Relaxed point defects in Ti5Si2C3 (R-3m)

Each is one defect in a periodic cell, named by the atoms that it adds and removes. Nearby atoms may have rearranged, and its site needn't be the most stable one. Unless it was free, the lattice is the bulk crystal's, which may come from another functional.

Se in place of one C atom (C26SeSi18Ti45), relaxed in PBEsol:
90
Lattice="-3.0339 3.5033 15.1634 -7.5849 -4.3791 15.1634 -1.517 -0.8758 30.3268" pbc="T T T"
Ti -3.02 -1.743 6.417
Ti -1.517 0.857 6.416
C -1.517 -0.876 7.582
Ti -4.394 -2.537 8.865
Si -2.927 -1.69 10.806
Si -1.518 0.755 10.806
Ti -4.544 -2.623 12.763
Ti -3.035 0.002 12.812
C -6.068 -3.503 13.866
C -4.553 -0.88 13.894
C -1.516 -0.875 13.917
C -3.031 1.754 13.899
Ti -3.034 -1.752 15.163
Ti -4.551 0.876 15.163
C -4.552 -2.628 16.41
C -3.029 0 16.433
Ti -6.07 -3.505 17.514
Ti -4.552 -0.874 17.515
Ti -3.038 1.756 17.527
Ti -1.524 -0.88 17.564
Si -7.595 -4.385 19.547
Si -5.962 -1.811 19.521
Si -3.141 -1.813 19.521
Si -4.554 0.894 19.548
Ti -7.429 -0.967 21.464
Ti -1.674 -0.966 21.462
Ti -6.069 -3.504 21.579
Ti -4.553 -0.876 21.58
Ti -3.05 1.761 21.579
C -7.578 -2.64 22.745
C -4.551 -2.627 22.745
C -6.054 0 22.747
C -3.048 0 22.743
Ti -7.584 -4.379 23.911
Ti -6.052 -1.761 23.911
Ti -3.048 -1.76 23.909
Ti -4.549 0.876 23.911
Ti -9.101 -1.932 24.026
Si -6.057 -3.497 25.943
Si -7.541 -0.909 25.946
Si -4.548 -0.894 25.942
Si -1.565 -0.904 25.945
Si -3.14 1.811 25.969
Ti -9.102 -1.762 27.929
Ti -7.583 -4.378 27.977
Ti -6.064 -1.756 27.964
Ti -3.038 -1.754 27.964
Ti -4.55 0.874 27.975
C -7.587 -2.626 29.064
C -4.552 -2.628 29.072
C -6.073 0 29.058
C -3.03 0.002 29.062
Ti -9.097 -3.502 30.338
Ti -6.072 -3.506 30.339
Ti -7.589 -0.877 30.315
Ti -4.551 -0.876 30.327
C -7.585 -4.379 31.624
C -9.099 -1.753 31.59
C -6.071 -1.754 31.591
C -3.032 -1.751 31.582
C -4.549 0.88 31.596
Ti -7.584 -2.617 32.725
Ti -4.547 -2.625 32.689
Ti -6.067 -0.002 32.679
Ti -3.032 -0.005 32.69
Si -9.146 -3.47 34.708
Si -6.019 -3.475 34.708
Si -4.537 -0.888 34.711
Si -7.584 -0.755 34.684
Ti -7.586 -2.447 36.628
Ti -6.069 -0.001 36.743
Se -7.585 -4.379 37.909
C -9.109 -1.739 37.909
C -6.061 -1.74 37.91
C -4.558 0.864 37.907
Ti -7.585 -0.857 39.075
Ti -4.55 -0.875 39.074
Ti -9.258 -3.412 39.189
Si -7.591 -2.573 41.109
Si -6.082 0.012 41.106
Ti -9.111 -3.498 43.092
Ti -7.587 -0.871 43.127
C -9.102 -1.755 44.227
Ti -9.098 -5.252 45.478
Ti -10.616 -2.624 45.502
Ti -7.588 -2.631 45.479
C -9.102 -3.5 46.753
C -7.588 -0.878 46.755
Ti -9.092 -1.757 47.888
Si -10.612 -2.682 49.871
